Relaxed point defects in Cu2BeSnSe4 (I-4)

Each is one defect in a periodic cell, named by the atoms that it adds and removes. Nearby atoms may have rearranged, and its site needn't be the most stable one. Unless it was free, the lattice is the bulk crystal's, which may come from another functional.

Li in place of one Be atom (Be11Cu24LiSe48Sn12, charge -1), relaxed in r2SCAN:
96
Lattice="-8.3906 -8.3906 -5.5081 8.3906 -8.3906 -5.5081 5.5937 -5.5937 11.0161" pbc="T T T"
Se -1.399 -15.241 -9.751
Cu 0.024 -13.944 -8.31
Se 1.357 -15.254 -6.844
Se -1.251 -12.599 -6.766
Se 4.379 -12.566 -6.773
Cu -2.824 -13.932 -5.5
Cu 2.848 -13.948 -5.513
Be -5.607 -11.16 -5.505
Be 0.002 -11.204 -5.514
Be 5.602 -11.169 -5.523
Cu 2.766 -8.399 -5.509
Se 4.185 -15.528 -4.252
Se 1.393 -12.452 -4.258
Se 6.994 -12.464 -4.316
Se -4.215 -12.399 -4.258
Se -1.395 -9.943 -4.272
Se 4.167 -9.947 -4.294
Se -4.155 -6.846 -4.308
Se 1.397 -6.843 -4.26
Se 1.523 -18.129 -4.173
Sn 5.59 -13.97 -2.768
Cu 2.787 -11.19 -2.762
Cu 8.377 -11.211 -2.808
Sn 0 -8.399 -2.757
Sn 5.583 -8.442 -2.766
Sn -5.577 -8.335 -2.768
Cu -2.789 -5.595 -2.769
Cu 2.808 -5.596 -2.755
Cu 2.838 -16.797 -2.707
Sn -0.05 -13.971 -2.746
Cu -2.793 -11.175 -2.748
Se 1.525 -15.385 -1.258
Se 7.147 -15.356 -1.255
Se 4.012 -12.609 -1.254
Se 7.035 -9.917 -1.336
Se -4.06 -9.778 -1.255
Se -1.546 -6.996 -1.255
Se 4.066 -6.99 -1.258
Se 1.555 -4.19 -1.252
Se 4.083 -18.182 -1.197
Se -1.538 -12.544 -1.21
Se 1.554 -9.785 -1.243
Cu 5.603 -22.355 0.009
Cu 5.61 -16.742 -0.001
Be -2.774 -13.976 0.01
Be 2.771 -14.002 -0.012
Be 8.394 -13.957 -0.004
Cu 0.012 -11.158 0.023
Cu 5.538 -11.222 -0.015
Be -2.81 -8.387 -0.002
Be 2.816 -8.378 -0.006
Li 8.389 -8.392 -0.004
Cu 0.016 -5.608 -0.026
Se 7.016 -18.289 1.205
Se -1.376 -15.244 1.244
Se 4.191 -15.223 1.239
Se 1.399 -12.724 1.245
Se 6.999 -12.713 1.245
Se 1.413 -7.13 1.24
Se 9.786 -15.216 1.255
Se -1.4 -9.619 1.259
Se 4.211 -9.634 1.25
Se 6.868 -7.035 1.335
Se 1.402 -1.521 1.252
Sn 2.801 -16.785 2.75
Cu 5.606 -13.975 2.735
Cu 0.008 -8.366 2.749
Sn 8.397 -16.775 2.757
Cu 0.006 -13.977 2.751
Cu 11.189 -13.975 2.764
Sn -2.793 -11.178 2.76
Sn 2.805 -11.179 2.751
Sn 8.441 -11.196 2.765
Cu 5.56 -8.369 2.804
Sn 2.805 -5.58 2.758
Se 4.358 -12.584 4.249
Se 1.256 -4.171 4.248
Se 1.257 -15.376 4.255
Se 6.828 -15.385 4.252
Se -1.242 -12.579 4.259
Se 9.932 -12.616 4.302
Se 1.258 -9.768 4.251
Se 6.852 -9.795 4.253
Se 4.315 -6.974 4.308
Cu 2.823 -13.993 5.483
Be 0.024 -11.179 5.494
Be 5.604 -11.179 5.498
Be 11.197 -11.206 5.521
Cu 2.781 -8.385 5.529
Cu 8.394 -8.402 5.496
Cu 2.833 -2.834 5.513
Se 4.202 -9.929 6.749
Se 9.792 -9.938 6.749
Se 4.221 -4.362 6.771
Sn 5.599 -8.382 8.261
Se 4.069 -6.97 9.772

Li in place of one Be atom (Be11Cu24LiSe48Sn12, atomic moments summing to 0.9 μB), relaxed in r2SCAN:
96
Lattice="-8.3906 -8.3906 -5.5081 8.3906 -8.3906 -5.5081 5.5937 -5.5937 11.0161" pbc="T T T"
Cu 0.007 -16.762 -11.003
Se -1.396 -15.246 -9.739
Cu 0.023 -13.938 -8.305
Se 1.359 -15.253 -6.849
Se -1.252 -12.597 -6.76
Se 4.381 -12.566 -6.767
Cu 2.845 -13.953 -5.515
Cu -2.818 -13.935 -5.49
Be -5.608 -11.16 -5.503
Be 0.002 -11.201 -5.506
Be 5.606 -11.166 -5.518
Cu 2.767 -8.398 -5.506
Se 1.397 -12.455 -4.255
Se 6.996 -12.464 -4.307
Se -4.212 -12.396 -4.256
Se -1.395 -9.942 -4.263
Se 4.167 -9.947 -4.289
Se -4.151 -6.845 -4.302
Se 1.401 -6.841 -4.256
Se 1.527 -18.128 -4.159
Se 4.188 -15.52 -4.249
Sn 5.591 -13.965 -2.753
Cu 2.789 -11.193 -2.76
Cu 8.387 -11.22 -2.803
Sn 0.005 -8.399 -2.753
Sn 5.578 -8.441 -2.757
Sn -5.572 -8.337 -2.765
Cu -2.788 -5.597 -2.763
Cu 2.846 -16.792 -2.701
Sn -0.048 -13.968 -2.739
Cu -2.793 -11.176 -2.741
Cu 2.807 -5.595 -2.748
Se 1.526 -15.389 -1.253
Se 7.035 -9.929 -1.34
Se -1.542 -6.995 -1.253
Se 4.084 -18.184 -1.198
Se 7.147 -15.357 -1.244
Se 4.009 -12.607 -1.243
Se -1.537 -12.543 -1.204
Se -4.058 -9.78 -1.246
Se 1.556 -9.788 -1.241
Se 4.064 -6.986 -1.247
Se 1.551 -4.19 -1.247
Cu 5.611 -16.749 0.005
Be -2.772 -13.977 0.014
Be 2.77 -14.002 -0.001
Be 8.399 -13.958 0.008
Cu 0.012 -11.156 0.026
Cu 5.537 -11.218 -0.008
Be -2.805 -8.385 0.002
Be 2.812 -8.379 0.002
Li 8.39 -8.394 -0.01
Cu 0.013 -5.608 -0.019
Se 7.018 -18.288 1.215
Se -1.373 -15.242 1.248
Se 4.192 -15.229 1.247
Se 1.395 -12.726 1.25
Se 1.409 -7.127 1.249
Se 9.791 -15.219 1.264
Se 7 -12.711 1.251
Se -1.395 -9.615 1.264
Se 4.208 -9.635 1.257
Se 6.869 -7.041 1.342
Se 1.401 -1.517 1.256
Cu 5.607 -13.977 2.738
Sn 2.796 -16.785 2.758
Sn 8.399 -16.771 2.768
Cu 0.006 -13.978 2.758
Cu 11.195 -13.974 2.768
Sn -2.784 -11.18 2.763
Sn 2.804 -11.186 2.757
Sn 8.442 -11.2 2.778
Cu 0.008 -8.365 2.758
Cu 5.557 -8.371 2.812
Sn 2.81 -5.578 2.761
Se 1.258 -15.373 4.263
Se 6.826 -15.383 4.259
Se -1.243 -12.58 4.267
Se 4.36 -12.589 4.252
Se 9.938 -12.619 4.308
Se 1.26 -9.769 4.255
Se 6.854 -9.794 4.258
Se 4.315 -6.976 4.312
Se 1.26 -4.175 4.256
Cu 2.825 -13.993 5.49
Be 0.025 -11.18 5.498
Be 5.603 -11.181 5.503
Be 11.199 -11.205 5.53
Cu 2.782 -8.387 5.533
Cu 8.395 -8.403 5.502
Cu 2.825 -2.829 5.523
Se 4.201 -9.929 6.755
Se 9.79 -9.94 6.756
Se 4.221 -4.36 6.774
Sn 5.6 -8.382 8.263
Se 4.071 -6.97 9.775

In in place of one Sn atom (Be12Cu24InSe48Sn11, charge -1), relaxed in r2SCAN:
96
Lattice="-8.3906 -8.3906 -5.5081 8.3906 -8.3906 -5.5081 5.5937 -5.5937 11.0161" pbc="T T T"
Cu 0.006 -16.773 -11.009
Se -1.387 -15.226 -9.764
Cu 0.011 -13.966 -8.251
Se 4.351 -12.589 -6.764
Se 1.241 -15.38 -6.749
Se -1.255 -12.59 -6.743
Cu 2.805 -19.559 -5.502
Cu 2.787 -13.974 -5.52
Be -5.585 -11.188 -5.514
Be 0.038 -11.194 -5.503
Be 5.594 -11.189 -5.509
Cu -2.789 -8.391 -5.498
Cu 2.808 -8.382 -5.493
Se 1.404 -18.02 -4.264
Se 4.19 -15.527 -4.281
Se -4.183 -12.435 -4.271
Se 1.399 -12.435 -4.287
Se 6.992 -12.447 -4.263
Se -1.395 -9.941 -4.269
Se 4.197 -9.939 -4.257
Se -4.191 -6.845 -4.259
Se 1.395 -6.842 -4.261
Cu 2.804 -16.757 -2.751
In 0.001 -13.988 -2.76
Sn 5.583 -13.991 -2.759
Cu 2.774 -11.201 -2.768
Cu 8.394 -11.189 -2.761
Sn 0.004 -8.407 -2.756
Sn 5.601 -8.391 -2.756
Cu -2.785 -5.587 -2.755
Cu 2.794 -5.588 -2.754
Cu -2.775 -11.199 -2.747
Sn -5.602 -8.385 -2.749
Se 4.034 -12.592 -1.255
Se -4.044 -9.789 -1.255
Se 7.134 -9.813 -1.262
Se -1.537 -6.994 -1.252
Se 4.036 -6.998 -1.259
Se 4.054 -18.176 -1.248
Se 1.553 -15.391 -1.235
Se 7.136 -15.379 -1.242
Se -1.547 -12.582 -1.23
Se 1.544 -9.806 -1.24
Se 1.541 -4.196 -1.248
Be 2.802 -19.575 0
Cu 0.017 -16.764 0.011
Cu 5.594 -16.781 0.006
Be 2.79 -14.028 -0.017
Be 8.394 -13.975 -0.004
Be -2.791 -13.944 -0.016
Cu -0.006 -11.194 0.008
Cu 5.573 -11.2 -0.018
Be -2.793 -8.392 -0.002
Be 2.796 -8.4 -0.004
Be 8.35 -8.388 0.009
Cu 0.001 -5.594 -0.002
Cu 5.587 -5.614 -0.006
Se 7.001 -18.323 1.244
Se -1.4 -15.227 1.239
Se 9.792 -15.229 1.248
Se 1.395 -12.747 1.237
Se 6.997 -12.716 1.241
Se 6.987 -7.15 1.227
Se 1.404 -7.135 1.244
Se 1.402 -1.548 1.24
Se 4.221 -15.223 1.263
Se -1.389 -9.628 1.26
Se 4.2 -9.643 1.251
Sn 2.815 -16.786 2.747
Sn -2.794 -11.188 2.75
Sn 2.791 -11.198 2.742
Sn 2.812 -5.589 2.748
Sn 8.394 -16.776 2.758
Cu 0.003 -13.987 2.754
Cu 5.611 -13.961 2.762
Cu 11.187 -13.976 2.766
Sn 8.395 -11.169 2.755
Cu 0.013 -8.372 2.766
Cu 5.606 -8.374 2.753
Se 1.265 -15.383 4.257
Se 6.857 -15.359 4.256
Se -1.248 -12.589 4.26
Se 4.341 -12.584 4.265
Se 9.931 -12.583 4.266
Se 1.262 -9.785 4.263
Se 6.853 -9.774 4.272
Se 4.343 -6.99 4.263
Se 1.264 -4.188 4.258
Be 0.007 -11.188 5.504
Be 5.598 -11.181 5.501
Cu 2.804 -8.377 5.507
Se 4.198 -9.931 6.75
Se 9.793 -9.941 6.762
Se 4.18 -4.339 6.768
Sn 5.593 -8.38 8.26
Se 4.05 -6.984 9.779
